Relaxed structures from a DFT study of these cases:
- a 2-atom Ti cluster on bare tetragonal W2N(001), of the β-Mo2N type
- a single Ti adatom on bare tetragonal W2N(001), of the β-Mo2N type
- a 3-atom Ti cluster on bare tetragonal W2N(001), of the β-Mo2N type
- a 4-atom Ti cluster on bare tetragonal W2N(001), of the β-Mo2N type
- a 5-atom Ti cluster on bare tetragonal W2N(001), of the β-Mo2N type
- a 6-atom Ti cluster on bare tetragonal W2N(001), of the β-Mo2N type

They can include metastable forms and reference structures, such as a clean host or a free molecule. Learned potentials proposed many of the starting structures, and made any amorphous part.

A slab (N32Ti3W64), relaxed in PBEsol with the first 48 atoms held:
99
Lattice="12.1025 0 0 0 12.1025 0 0 0 24.8" pbc="T T F"
W 3.026 0 2
W 9.077 0 2
W 0 3.026 2
W 6.051 3.026 2
W 3.026 6.051 2
W 9.077 6.051 2
W 0 9.077 2
W 6.051 9.077 2
N 4.538 1.513 2.143
N 10.59 1.513 2.143
N 1.513 4.538 2.143
N 7.564 4.538 2.143
N 4.538 7.564 2.143
N 10.59 7.564 2.143
N 1.513 10.59 2.143
N 7.564 10.59 2.143
W 0 0 2.286
W 6.051 0 2.286
W 3.026 3.026 2.286
W 9.077 3.026 2.286
W 0 6.051 2.286
W 6.051 6.051 2.286
W 3.026 9.077 2.286
W 9.077 9.077 2.286
W 1.513 1.513 3.96
W 7.564 1.513 3.96
W 4.538 4.538 3.96
W 10.59 4.538 3.96
W 1.513 7.564 3.96
W 7.564 7.564 3.96
W 4.538 10.59 3.96
W 10.59 10.59 3.96
N 3.026 0 4.103
N 9.077 0 4.103
N 0 3.026 4.103
N 6.051 3.026 4.103
N 3.026 6.051 4.103
N 9.077 6.051 4.103
N 0 9.077 4.103
N 6.051 9.077 4.103
W 4.538 1.513 4.246
W 10.59 1.513 4.246
W 1.513 4.538 4.246
W 7.564 4.538 4.246
W 4.538 7.564 4.246
W 10.59 7.564 4.246
W 1.513 10.59 4.246
W 7.564 10.59 4.246
W 2.997 3.038 5.999
W 6.063 12.075 6
W 12.101 0.013 6.127
N 1.512 1.511 6.071
N 7.555 1.506 6.076
W 9.074 3.023 6.143
N 4.531 4.53 6.076
N 10.583 4.541 6.065
W 6.048 6.048 6.143
W 12.094 6.063 6.116
N 1.516 7.564 6.064
N 7.567 7.557 6.065
W 3.038 9.075 6.128
W 9.089 9.068 6.117
N 4.536 10.589 6.071
N 10.589 10.593 6.064
W 9.086 0.032 6.318
W 12.085 3.021 6.323
W 6.145 3.119 6.302
W 3.058 6.061 6.318
W 9.09 6.064 6.333
W 6.047 9.059 6.323
W 12.087 9.062 6.33
W 2.949 12.025 6.325
W 4.552 1.527 7.926
W 10.576 1.515 7.991
W 7.569 4.543 8.002
W 1.507 4.576 7.974
W 4.541 7.55 7.991
W 10.599 7.573 7.981
W 7.602 10.584 7.974
W 1.482 1.429 8.134
W 7.615 1.618 8.117
N 2.974 3.094 8.051
W 10.629 4.526 8.059
W 4.644 4.589 8.117
W 1.506 7.517 8.059
W 7.552 7.603 8.059
W 1.518 10.596 8.062
W 4.454 10.559 8.134
W 10.542 10.582 8.059
N 6.12 12.05 8.052
N 12.071 6.067 8.339
N 3.009 8.988 8.313
N 9.093 9.045 8.339
N 12.013 12.086 8.313
N 9.114 3.072 8.383
N 6.098 6.089 8.383
Ti 3.003 12.08 9.798
Ti 5.692 0.429 9.921
Ti 3.451 2.668 9.921

A slab (N32Ti3W64), relaxed in PBEsol with the first 48 atoms held:
99
Lattice="12.1025 0 0 0 12.1025 0 0 0 24.8" pbc="T T F"
W 3.026 0 2
W 9.077 0 2
W 0 3.026 2
W 6.051 3.026 2
W 3.026 6.051 2
W 9.077 6.051 2
W 0 9.077 2
W 6.051 9.077 2
N 4.538 1.513 2.143
N 10.59 1.513 2.143
N 1.513 4.538 2.143
N 7.564 4.538 2.143
N 4.538 7.564 2.143
N 10.59 7.564 2.143
N 1.513 10.59 2.143
N 7.564 10.59 2.143
W 0 0 2.286
W 6.051 0 2.286
W 3.026 3.026 2.286
W 9.077 3.026 2.286
W 0 6.051 2.286
W 6.051 6.051 2.286
W 3.026 9.077 2.286
W 9.077 9.077 2.286
W 1.513 1.513 3.96
W 7.564 1.513 3.96
W 4.538 4.538 3.96
W 10.59 4.538 3.96
W 1.513 7.564 3.96
W 7.564 7.564 3.96
W 4.538 10.59 3.96
W 10.59 10.59 3.96
N 3.026 0 4.103
N 9.077 0 4.103
N 0 3.026 4.103
N 6.051 3.026 4.103
N 3.026 6.051 4.103
N 9.077 6.051 4.103
N 0 9.077 4.103
N 6.051 9.077 4.103
W 4.538 1.513 4.246
W 10.59 1.513 4.246
W 1.513 4.538 4.246
W 7.564 4.538 4.246
W 4.538 7.564 4.246
W 10.59 7.564 4.246
W 1.513 10.59 4.246
W 7.564 10.59 4.246
N 1.504 1.516 6.047
N 4.551 4.538 6.049
N 7.566 7.566 6.05
N 7.577 1.523 6.072
W 3.028 2.992 6.104
N 10.579 4.537 6.067
W 0.014 6.06 6.051
W 6.043 6.092 6.103
N 1.509 7.563 6.053
W 3.025 9.07 6.119
W 9.045 9.083 6.104
N 4.535 10.583 6.053
N 10.583 10.597 6.05
W 0.044 12.073 6.094
W 6.043 12.098 6.107
W 0.033 3.046 6.339
W 5.994 2.979 6.299
W 9.095 3.052 6.317
W 3.045 6.063 6.296
W 0.021 9.11 6.298
W 6.044 9.093 6.327
W 3.044 12.092 6.316
W 9.016 12.079 6.312
W 9.068 6.056 6.35
W 4.511 1.496 7.97
W 10.622 1.488 7.991
W 1.548 4.545 8.025
W 4.494 4.574 8.042
W 1.589 7.637 8.05
W 4.514 7.56 7.971
W 10.579 7.593 8.023
W 1.512 10.566 7.971
W 7.569 10.606 7.979
W 10.604 10.594 8.044
W 1.508 1.516 8.086
W 7.424 1.476 8.114
W 7.477 4.491 8.112
W 10.739 4.665 8.147
W 7.571 7.533 8.092
W 4.527 10.586 8.05
N 0.125 6.179 8.168
N 3.087 3 8.28
N 5.98 6.083 8.285
N 9.05 9.147 8.263
N 0.051 12.026 8.27
N 5.998 12.058 8.332
N 3.066 9.113 8.355
N 7.513 2.936 9.415
Ti 0.027 3.041 9.615
Ti 9.154 6.033 9.575
Ti 9.332 2.997 9.734

A slab (N32Ti3W64, net moment 0.5 μB), relaxed in r2SCAN+rVV10 with the first 48 atoms held:
99
Lattice="12.1025 0 0 0 12.1025 0 0 0 24.8" pbc="T T F"
W 3.026 0 2
W 9.077 0 2
W 0 3.026 2
W 6.051 3.026 2
W 3.026 6.051 2
W 9.077 6.051 2
W 0 9.077 2
W 6.051 9.077 2
N 4.538 1.513 2.143
N 10.59 1.513 2.143
N 1.513 4.538 2.143
N 7.564 4.538 2.143
N 4.538 7.564 2.143
N 10.59 7.564 2.143
N 1.513 10.59 2.143
N 7.564 10.59 2.143
W 0 0 2.286
W 6.051 0 2.286
W 3.026 3.026 2.286
W 9.077 3.026 2.286
W 0 6.051 2.286
W 6.051 6.051 2.286
W 3.026 9.077 2.286
W 9.077 9.077 2.286
W 1.513 1.513 3.96
W 7.564 1.513 3.96
W 4.538 4.538 3.96
W 10.59 4.538 3.96
W 1.513 7.564 3.96
W 7.564 7.564 3.96
W 4.538 10.59 3.96
W 10.59 10.59 3.96
N 3.026 0 4.103
N 9.077 0 4.103
N 0 3.026 4.103
N 6.051 3.026 4.103
N 3.026 6.051 4.103
N 9.077 6.051 4.103
N 0 9.077 4.103
N 6.051 9.077 4.103
W 4.538 1.513 4.246
W 10.59 1.513 4.246
W 1.513 4.538 4.246
W 7.564 4.538 4.246
W 4.538 7.564 4.246
W 10.59 7.564 4.246
W 1.513 10.59 4.246
W 7.564 10.59 4.246
W 9.077 9.077 5.934
W 0.011 0.011 6.091
W 6.031 0.057 6.101
N 1.513 1.513 6.062
N 7.558 1.517 6.059
W 3.022 3.022 6.107
W 9.032 3.029 6.096
N 4.539 4.539 6.064
N 10.583 4.545 6.054
W 0.057 6.031 6.101
W 6.049 6.049 6.146
N 1.517 7.558 6.059
N 7.571 7.571 6.081
W 3.029 9.031 6.096
N 4.545 10.583 6.054
N 10.585 10.585 6.091
W 3.069 0.023 6.321
W 0.024 3.069 6.321
W 8.984 5.974 6.314
W 5.974 8.984 6.314
W 9.101 0.042 6.366
W 6.027 3.026 6.353
W 3.026 6.026 6.353
W 0.042 9.101 6.366
N 8.945 8.945 7.942
W 4.501 1.508 7.986
W 10.536 1.571 8.044
W 1.508 4.501 7.986
W 7.58 4.534 8
W 4.534 7.58 8
W 1.571 10.536 8.044
W 7.58 1.398 8.132
W 1.55 1.549 8.059
W 4.517 4.517 8.068
W 10.598 4.59 8.053
W 7.404 7.405 8.136
W 1.398 7.58 8.132
W 10.557 7.611 8.051
W 4.59 10.598 8.053
W 7.611 10.557 8.051
W 10.781 10.781 8.177
N 5.983 0.037 8.294
N 0.117 0.117 8.279
N 9.043 3.092 8.272
N 0.037 5.982 8.294
N 3.092 9.043 8.272
N 3.036 3.035 8.373
N 5.949 5.949 8.443
Ti 11.976 9.142 9.744
Ti 9.142 11.976 9.744
Ti 9.065 9.066 9.87

A slab (N32Ti3W64, net moment 1.1 μB), relaxed in RPBE with the first 48 atoms held:
99
Lattice="12.1025 0 0 0 12.1025 0 0 0 24.8" pbc="T T F"
W 3.026 0 2
W 9.077 0 2
W 0 3.026 2
W 6.051 3.026 2
W 3.026 6.051 2
W 9.077 6.051 2
W 0 9.077 2
W 6.051 9.077 2
N 4.538 1.513 2.143
N 10.59 1.513 2.143
N 1.513 4.538 2.143
N 7.564 4.538 2.143
N 4.538 7.564 2.143
N 10.59 7.564 2.143
N 1.513 10.59 2.143
N 7.564 10.59 2.143
W 0 0 2.286
W 6.051 0 2.286
W 3.026 3.026 2.286
W 9.077 3.026 2.286
W 0 6.051 2.286
W 6.051 6.051 2.286
W 3.026 9.077 2.286
W 9.077 9.077 2.286
W 1.513 1.513 3.96
W 7.564 1.513 3.96
W 4.538 4.538 3.96
W 10.59 4.538 3.96
W 1.513 7.564 3.96
W 7.564 7.564 3.96
W 4.538 10.59 3.96
W 10.59 10.59 3.96
N 3.026 0 4.103
N 9.077 0 4.103
N 0 3.026 4.103
N 6.051 3.026 4.103
N 3.026 6.051 4.103
N 9.077 6.051 4.103
N 0 9.077 4.103
N 6.051 9.077 4.103
W 4.538 1.513 4.246
W 10.59 1.513 4.246
W 1.513 4.538 4.246
W 7.564 4.538 4.246
W 4.538 7.564 4.246
W 10.59 7.564 4.246
W 1.513 10.59 4.246
W 7.564 10.59 4.246
W 9.082 9.082 6.02
W 0.008 0.008 6.134
N 1.513 1.513 6.115
N 7.557 1.513 6.125
N 4.537 4.538 6.128
N 10.583 4.542 6.114
N 1.513 7.557 6.125
N 7.573 7.573 6.143
N 4.542 10.583 6.114
N 10.591 10.591 6.117
W 6.041 0.043 6.181
W 3.018 3.018 6.194
W 9.043 3.02 6.193
W 0.043 6.041 6.181
W 6.051 6.051 6.211
W 3.02 9.043 6.193
W 3.055 0.01 6.388
W 9.103 0.043 6.426
W 6.037 3.03 6.425
W 0.01 3.055 6.388
W 3.03 6.037 6.425
W 9.01 5.993 6.385
W 5.992 9.01 6.385
W 0.043 9.104 6.426
W 4.507 1.509 8.092
W 1.509 4.507 8.092
W 7.568 4.536 8.107
W 10.595 4.562 8.146
W 4.536 7.568 8.107
N 9.011 9.012 8.056
W 4.562 10.596 8.147
W 7.603 1.424 8.231
W 10.564 1.516 8.166
W 1.559 1.559 8.155
W 4.529 4.529 8.169
W 7.433 7.433 8.23
W 1.424 7.603 8.231
W 10.568 7.59 8.175
W 1.516 10.564 8.166
W 7.59 10.568 8.175
N 0.086 0.086 8.319
W 10.675 10.675 8.259
N 5.981 0.036 8.427
N 9.05 3.089 8.424
N 0.036 5.981 8.427
N 3.089 9.05 8.425
N 3.044 3.044 8.525
N 5.978 5.978 8.583
Ti 11.982 9.165 9.911
Ti 9.165 11.982 9.911
Ti 8.997 8.998 10.03

A slab (N32Ti4W64), relaxed in PBEsol with the first 48 atoms held:
100
Lattice="12.1025 0 0 0 12.1025 0 0 0 24.8" pbc="T T F"
W 3.026 0 2
W 9.077 0 2
W 0 3.026 2
W 6.051 3.026 2
W 3.026 6.051 2
W 9.077 6.051 2
W 0 9.077 2
W 6.051 9.077 2
N 4.538 1.513 2.143
N 10.59 1.513 2.143
N 1.513 4.538 2.143
N 7.564 4.538 2.143
N 4.538 7.564 2.143
N 10.59 7.564 2.143
N 1.513 10.59 2.143
N 7.564 10.59 2.143
W 0 0 2.286
W 6.051 0 2.286
W 3.026 3.026 2.286
W 9.077 3.026 2.286
W 0 6.051 2.286
W 6.051 6.051 2.286
W 3.026 9.077 2.286
W 9.077 9.077 2.286
W 1.513 1.513 3.96
W 7.564 1.513 3.96
W 4.538 4.538 3.96
W 10.59 4.538 3.96
W 1.513 7.564 3.96
W 7.564 7.564 3.96
W 4.538 10.59 3.96
W 10.59 10.59 3.96
N 3.026 0 4.103
N 9.077 0 4.103
N 0 3.026 4.103
N 6.051 3.026 4.103
N 3.026 6.051 4.103
N 9.077 6.051 4.103
N 0 9.077 4.103
N 6.051 9.077 4.103
W 4.538 1.513 4.246
W 10.59 1.513 4.246
W 1.513 4.538 4.246
W 7.564 4.538 4.246
W 4.538 7.564 4.246
W 10.59 7.564 4.246
W 1.513 10.59 4.246
W 7.564 10.59 4.246
W 12.061 0.042 5.928
W 3.067 9.035 5.928
N 1.509 1.508 6.083
N 7.561 1.513 6.059
W 3.02 3.02 6.142
W 9.05 3.052 6.104
N 4.538 4.535 6.059
N 10.59 4.542 6.059
W 6.078 6.025 6.105
W 0.006 6.057 6.142
N 1.517 7.569 6.083
N 7.568 7.564 6.059
W 9.082 9.083 6.142
N 4.533 10.586 6.083
N 10.595 10.594 6.083
W 6.046 12.097 6.143
W 3.119 0.093 6.306
W 6.068 3.042 6.325
W 0.046 3.057 6.321
W 2.98 6.02 6.321
W 9.06 6.035 6.325
W 12.009 8.983 6.306
W 6.082 9.123 6.321
W 9.046 12.057 6.321
N 12.065 0.038 7.942
N 3.063 9.04 7.942
W 10.558 1.545 7.984
W 1.513 4.538 8.007
W 7.564 4.538 7.987
W 4.57 7.533 7.984
W 1.513 10.589 7.967
W 7.564 10.589 8.007
W 4.51 1.485 8.061
W 7.603 1.518 8.053
W 10.585 4.499 8.053
W 4.544 4.578 8.053
W 7.524 7.559 8.053
W 10.618 7.593 8.06
W 1.626 1.534 8.158
W 1.4 7.541 8.158
W 10.568 10.477 8.158
W 4.561 10.703 8.158
N 6.121 0.041 8.345
N 3.066 3.096 8.345
N 9.05 3.053 8.334
N 6.079 6.024 8.334
N 12.062 5.981 8.345
N 9.007 9.037 8.345
Ti 12.026 0.077 9.873
Ti 3.102 9 9.872
Ti 0.395 9.472 9.937
Ti 2.63 11.708 9.937

A slab (N32Ti4W64, net moment 3.8 μB), relaxed in PBEsol with the first 48 atoms held:
100
Lattice="12.1025 0 0 0 12.1025 0 0 0 24.8" pbc="T T F"
W 3.026 0 2
W 9.077 0 2
W 0 3.026 2
W 6.051 3.026 2
W 3.026 6.051 2
W 9.077 6.051 2
W 0 9.077 2
W 6.051 9.077 2
N 4.538 1.513 2.143
N 10.59 1.513 2.143
N 1.513 4.538 2.143
N 7.564 4.538 2.143
N 4.538 7.564 2.143
N 10.59 7.564 2.143
N 1.513 10.59 2.143
N 7.564 10.59 2.143
W 0 0 2.286
W 6.051 0 2.286
W 3.026 3.026 2.286
W 9.077 3.026 2.286
W 0 6.051 2.286
W 6.051 6.051 2.286
W 3.026 9.077 2.286
W 9.077 9.077 2.286
W 1.513 1.513 3.96
W 7.564 1.513 3.96
W 4.538 4.538 3.96
W 10.59 4.538 3.96
W 1.513 7.564 3.96
W 7.564 7.564 3.96
W 4.538 10.59 3.96
W 10.59 10.59 3.96
N 3.026 0 4.103
N 9.077 0 4.103
N 0 3.026 4.103
N 6.051 3.026 4.103
N 3.026 6.051 4.103
N 9.077 6.051 4.103
N 0 9.077 4.103
N 6.051 9.077 4.103
W 4.538 1.513 4.246
W 10.59 1.513 4.246
W 1.513 4.538 4.246
W 7.564 4.538 4.246
W 4.538 7.564 4.246
W 10.59 7.564 4.246
W 1.513 10.59 4.246
W 7.564 10.59 4.246
W 9.109 3.007 6.018
W 6.032 6.083 6.016
W 6.053 0.004 6.146
N 1.52 1.512 6.067
N 7.571 1.522 6.073
W 3.029 3.027 6.147
N 4.547 4.545 6.074
N 10.591 4.539 6.069
W 0.001 6.039 6.135
N 1.513 7.561 6.065
N 7.564 7.566 6.069
W 3.014 9.087 6.123
W 9.065 9.078 6.134
N 4.538 10.597 6.067
N 10.587 10.589 6.065
W 0.011 12.09 6.124
W 5.962 2.936 6.301
W 0.012 3.034 6.324
W 3.021 6.027 6.321
W 9.158 6.132 6.317
W 0.021 9.098 6.325
W 6.059 9.089 6.323
W 3.012 12.089 6.333
W 9.053 12.098 6.321
W 7.561 4.536 7.918
W 4.534 1.508 8.001
W 10.594 1.489 7.977
W 1.524 4.538 7.992
W 4.515 7.568 7.978
W 1.506 10.583 7.985
W 7.564 10.601 7.992
W 1.473 1.525 8.063
W 7.463 1.455 8.108
N 9.121 2.969 8.072
W 4.48 4.437 8.108
W 10.607 4.634 8.132
N 5.996 6.093 8.069
W 1.555 7.572 8.061
W 7.659 7.583 8.132
W 10.59 7.565 8.053
W 4.551 10.55 8.062
W 10.598 10.632 8.061
N 0.08 6.069 8.321
N 3.011 9.102 8.338
N 9.096 9.157 8.321
N 0.026 12.087 8.339
N 2.991 2.978 8.382
N 6.005 12.068 8.382
Ti 9.105 6.081 9.922
Ti 8.64 3.421 9.987
Ti 6.442 5.624 9.987
Ti 8.032 5.013 12.127

A slab (N32Ti4W64, net moment 4.1 μB), relaxed in PBEsol with the first 48 atoms held:
100
Lattice="12.1025 0 0 0 12.1025 0 0 0 24.8" pbc="T T F"
W 3.026 0 2
W 9.077 0 2
W 0 3.026 2
W 6.051 3.026 2
W 3.026 6.051 2
W 9.077 6.051 2
W 0 9.077 2
W 6.051 9.077 2
N 4.538 1.513 2.143
N 10.59 1.513 2.143
N 1.513 4.538 2.143
N 7.564 4.538 2.143
N 4.538 7.564 2.143
N 10.59 7.564 2.143
N 1.513 10.59 2.143
N 7.564 10.59 2.143
W 0 0 2.286
W 6.051 0 2.286
W 3.026 3.026 2.286
W 9.077 3.026 2.286
W 0 6.051 2.286
W 6.051 6.051 2.286
W 3.026 9.077 2.286
W 9.077 9.077 2.286
W 1.513 1.513 3.96
W 7.564 1.513 3.96
W 4.538 4.538 3.96
W 10.59 4.538 3.96
W 1.513 7.564 3.96
W 7.564 7.564 3.96
W 4.538 10.59 3.96
W 10.59 10.59 3.96
N 3.026 0 4.103
N 9.077 0 4.103
N 0 3.026 4.103
N 6.051 3.026 4.103
N 3.026 6.051 4.103
N 9.077 6.051 4.103
N 0 9.077 4.103
N 6.051 9.077 4.103
W 4.538 1.513 4.246
W 10.59 1.513 4.246
W 1.513 4.538 4.246
W 7.564 4.538 4.246
W 4.538 7.564 4.246
W 10.59 7.564 4.246
W 1.513 10.59 4.246
W 7.564 10.59 4.246
W 9.049 3.053 5.942
W 6.06 0.003 6.146
N 1.512 1.506 6.062
N 7.569 1.518 6.081
W 3.012 3.006 6.139
N 4.534 4.537 6.061
N 10.585 4.534 6.081
W 12.099 6.042 6.146
W 6.023 6.08 6.111
N 1.516 7.555 6.067
N 7.566 7.568 6.061
W 3.043 9.059 6.125
W 9.096 9.091 6.138
N 4.548 10.586 6.067
N 10.596 10.59 6.062
W 0.059 12.044 6.065
W 6.017 2.98 6.316
W 0.067 3.098 6.31
W 3.041 6.055 6.328
W 9.123 6.085 6.316
W 0.006 9.064 6.321
W 6.048 9.062 6.328
W 9.005 12.036 6.309
W 3.039 12.097 6.321
W 4.529 1.507 7.995
W 10.586 1.517 7.974
N 9.028 3.075 7.961
W 7.531 4.572 7.968
W 4.539 7.563 7.985
W 10.595 7.573 7.995
W 1.533 10.569 7.973
W 1.493 1.57 8.105
W 1.487 4.493 8.054
W 4.577 4.53 8.055
W 7.572 7.526 8.055
W 1.522 7.584 8.064
W 4.519 10.581 8.064
W 7.61 10.616 8.054
W 10.533 10.61 8.104
W 7.525 1.404 8.154
W 10.698 4.578 8.155
N 0.082 12.02 8.176
N 3.069 3.033 8.32
N 6.022 6.081 8.331
N 9.07 9.034 8.32
N 3.049 9.054 8.348
N 0.043 6.113 8.353
N 5.989 12.06 8.353
Ti 8.996 3.106 9.933
Ti 9.465 0.39 9.957
Ti 11.712 2.638 9.957
Ti 10.207 1.895 12.054

A slab (N32Ti4W64), relaxed in PBEsol with the first 48 atoms held:
100
Lattice="12.1025 0 0 0 12.1025 0 0 0 24.8" pbc="T T F"
W 3.026 0 2
W 9.077 0 2
W 0 3.026 2
W 6.051 3.026 2
W 3.026 6.051 2
W 9.077 6.051 2
W 0 9.077 2
W 6.051 9.077 2
N 4.538 1.513 2.143
N 10.59 1.513 2.143
N 1.513 4.538 2.143
N 7.564 4.538 2.143
N 4.538 7.564 2.143
N 10.59 7.564 2.143
N 1.513 10.59 2.143
N 7.564 10.59 2.143
W 0 0 2.286
W 6.051 0 2.286
W 3.026 3.026 2.286
W 9.077 3.026 2.286
W 0 6.051 2.286
W 6.051 6.051 2.286
W 3.026 9.077 2.286
W 9.077 9.077 2.286
W 1.513 1.513 3.96
W 7.564 1.513 3.96
W 4.538 4.538 3.96
W 10.59 4.538 3.96
W 1.513 7.564 3.96
W 7.564 7.564 3.96
W 4.538 10.59 3.96
W 10.59 10.59 3.96
N 3.026 0 4.103
N 9.077 0 4.103
N 0 3.026 4.103
N 6.051 3.026 4.103
N 3.026 6.051 4.103
N 9.077 6.051 4.103
N 0 9.077 4.103
N 6.051 9.077 4.103
W 4.538 1.513 4.246
W 10.59 1.513 4.246
W 1.513 4.538 4.246
W 7.564 4.538 4.246
W 4.538 7.564 4.246
W 10.59 7.564 4.246
W 1.513 10.59 4.246
W 7.564 10.59 4.246
W 9.039 3.063 5.922
W 0.038 12.065 5.922
W 6.062 0.004 6.145
N 1.506 1.507 6.087
N 7.571 1.518 6.087
W 3.015 3.021 6.145
N 4.536 4.536 6.059
N 10.584 4.532 6.087
W 12.098 6.04 6.145
W 6.031 6.071 6.103
N 1.511 7.561 6.059
N 7.566 7.567 6.059
W 3.046 9.057 6.103
W 9.081 9.087 6.145
N 4.542 10.592 6.059
N 10.596 10.596 6.087
W 3.056 0.046 6.326
W 6.021 2.979 6.326
W 0.091 3.117 6.306
W 3.042 6.067 6.325
W 9.123 6.081 6.326
W 12.056 9.047 6.326
W 6.036 9.062 6.325
W 8.985 12.011 6.306
N 9.04 3.062 7.936
N 0.037 12.065 7.936
W 4.539 1.513 8.006
W 10.59 1.513 7.963
W 7.533 4.569 7.984
W 4.538 7.564 7.98
W 10.589 7.564 8.006
W 1.544 10.559 7.984
W 1.484 4.509 8.059
W 4.575 4.546 8.052
W 7.556 7.527 8.052
W 1.521 7.601 8.052
W 4.502 10.582 8.052
W 7.592 10.617 8.058
W 7.542 1.396 8.159
W 1.535 1.629 8.159
W 10.706 4.561 8.159
W 10.473 10.567 8.159
N 6.023 6.079 8.334
N 3.053 9.049 8.334
N 3.097 3.067 8.352
N 0.042 6.123 8.352
N 9.035 9.005 8.351
N 5.98 12.06 8.352
Ti 9.007 3.096 9.867
Ti 0.07 12.033 9.868
Ti 9.491 0.414 9.958
Ti 11.689 2.612 9.958

A slab (N32Ti4W64, net moment 3.8 μB), relaxed in PBEsol with the first 48 atoms held:
100
Lattice="12.1025 0 0 0 12.1025 0 0 0 24.8" pbc="T T F"
W 3.026 0 2
W 9.077 0 2
W 0 3.026 2
W 6.051 3.026 2
W 3.026 6.051 2
W 9.077 6.051 2
W 0 9.077 2
W 6.051 9.077 2
N 4.538 1.513 2.143
N 10.59 1.513 2.143
N 1.513 4.538 2.143
N 7.564 4.538 2.143
N 4.538 7.564 2.143
N 10.59 7.564 2.143
N 1.513 10.59 2.143
N 7.564 10.59 2.143
W 0 0 2.286
W 6.051 0 2.286
W 3.026 3.026 2.286
W 9.077 3.026 2.286
W 0 6.051 2.286
W 6.051 6.051 2.286
W 3.026 9.077 2.286
W 9.077 9.077 2.286
W 1.513 1.513 3.96
W 7.564 1.513 3.96
W 4.538 4.538 3.96
W 10.59 4.538 3.96
W 1.513 7.564 3.96
W 7.564 7.564 3.96
W 4.538 10.59 3.96
W 10.59 10.59 3.96
N 3.026 0 4.103
N 9.077 0 4.103
N 0 3.026 4.103
N 6.051 3.026 4.103
N 3.026 6.051 4.103
N 9.077 6.051 4.103
N 0 9.077 4.103
N 6.051 9.077 4.103
W 4.538 1.513 4.246
W 10.59 1.513 4.246
W 1.513 4.538 4.246
W 7.564 4.538 4.246
W 4.538 7.564 4.246
W 10.59 7.564 4.246
W 1.513 10.59 4.246
W 7.564 10.59 4.246
W 3.04 2.997 6.016
W 12.075 6.065 6.018
W 0.013 -0.001 6.134
N 1.514 1.512 6.07
N 7.564 1.516 6.066
W 9.077 3.038 6.134
N 4.53 4.532 6.075
N 10.59 4.539 6.07
W 6.049 6.048 6.146
N 1.508 7.554 6.075
N 7.558 7.565 6.067
W 3.023 9.073 6.145
W 9.069 9.086 6.12
N 4.54 10.582 6.067
N 10.593 10.588 6.066
W 6.061 12.094 6.12
W 12.022 2.945 6.319
W 6.056 3.051 6.322
W 9.067 6.046 6.326
W 3.114 6.139 6.302
W 0.026 9.081 6.322
W 6.065 9.09 6.333
W 3.021 12.091 6.325
W 9.057 12.083 6.326
W 1.515 4.538 7.917
W 4.559 1.512 7.976
W 10.584 1.508 8.048
W 7.552 4.537 7.989
W 4.545 7.57 7.996
W 10.588 7.585 7.975
W 1.513 10.576 7.989
W 7.572 10.598 7.981
W 1.416 1.49 8.133
W 7.522 1.505 8.061
N 3.081 2.983 8.072
W 10.571 4.441 8.133
W 4.598 4.64 8.109
N 12.059 6.107 8.076
W 1.615 7.621 8.109
W 7.602 7.551 8.062
W 10.583 10.548 8.061
W 4.526 10.627 8.062
N 8.997 3.007 8.323
N 9.051 9.091 8.337
N 12.084 12.021 8.324
N 6.066 12.076 8.337
N 6.087 6.098 8.385
N 3.072 9.11 8.384
Ti 12.058 2.979 9.932
Ti 2.611 3.45 9.997
Ti 0.435 5.631 9.997
Ti 1.005 4.023 12.116

A slab (N32Ti4W64), relaxed in PBEsol with the first 48 atoms held:
100
Lattice="12.1025 0 0 0 12.1025 0 0 0 24.8" pbc="T T F"
W 3.026 0 2
W 9.077 0 2
W 0 3.026 2
W 6.051 3.026 2
W 3.026 6.051 2
W 9.077 6.051 2
W 0 9.077 2
W 6.051 9.077 2
N 4.538 1.513 2.143
N 10.59 1.513 2.143
N 1.513 4.538 2.143
N 7.564 4.538 2.143
N 4.538 7.564 2.143
N 10.59 7.564 2.143
N 1.513 10.59 2.143
N 7.564 10.59 2.143
W 0 0 2.286
W 6.051 0 2.286
W 3.026 3.026 2.286
W 9.077 3.026 2.286
W 0 6.051 2.286
W 6.051 6.051 2.286
W 3.026 9.077 2.286
W 9.077 9.077 2.286
W 1.513 1.513 3.96
W 7.564 1.513 3.96
W 4.538 4.538 3.96
W 10.59 4.538 3.96
W 1.513 7.564 3.96
W 7.564 7.564 3.96
W 4.538 10.59 3.96
W 10.59 10.59 3.96
N 3.026 0 4.103
N 9.077 0 4.103
N 0 3.026 4.103
N 6.051 3.026 4.103
N 3.026 6.051 4.103
N 9.077 6.051 4.103
N 0 9.077 4.103
N 6.051 9.077 4.103
W 4.538 1.513 4.246
W 10.59 1.513 4.246
W 1.513 4.538 4.246
W 7.564 4.538 4.246
W 4.538 7.564 4.246
W 10.59 7.564 4.246
W 1.513 10.59 4.246
W 7.564 10.59 4.246
N 1.51 1.508 6.048
N 1.512 7.582 6.045
N 4.539 10.603 6.049
W 6.058 0.007 6.115
N 7.565 1.521 6.061
W 3.017 3.027 6.104
W 9.104 2.99 6.063
N 4.532 4.524 6.089
N 10.581 4.546 6.057
W 12.1 6.039 6.115
N 7.537 7.549 6.069
W 2.999 9.123 6.085
W 9.076 9.09 6.125
N 10.588 10.588 6.058
W 0.026 12.094 6.108
W 5.994 6.08 6.248
W 5.968 2.94 6.329
W 0.019 3.038 6.303
W 2.968 6.045 6.298
W 9.158 6.147 6.311
W 0.019 9.106 6.311
W 6.093 9.107 6.308
W 3.015 12.092 6.323
W 9.078 12.093 6.309
W 7.578 4.556 7.868
W 1.463 1.521 8.046
W 4.53 1.52 8.044
W 10.654 1.454 7.96
W 1.475 4.517 7.968
W 4.487 7.508 8.005
W 1.498 7.591 8.036
W 10.611 7.585 8.029
W 4.539 10.54 8.043
W 1.53 10.577 7.977
W 7.563 10.609 7.984
W 7.51 1.482 8.127
W 10.637 4.607 8.118
W 7.681 7.676 8.109
W 10.601 10.648 8.051
N 9.208 2.911 8.153
W 4.446 4.543 8.158
N 2.943 3.008 8.272
N 0.076 6.074 8.315
N 3.011 9.082 8.32
N 9.136 9.203 8.325
N 6.02 12.029 8.3
N 0.054 12.065 8.343
N 4.568 6.138 9.385
Ti 6.056 3.012 9.66
Ti 9.193 6.132 9.702
Ti 6.395 5.914 9.758
Ti 8.612 3.537 9.955
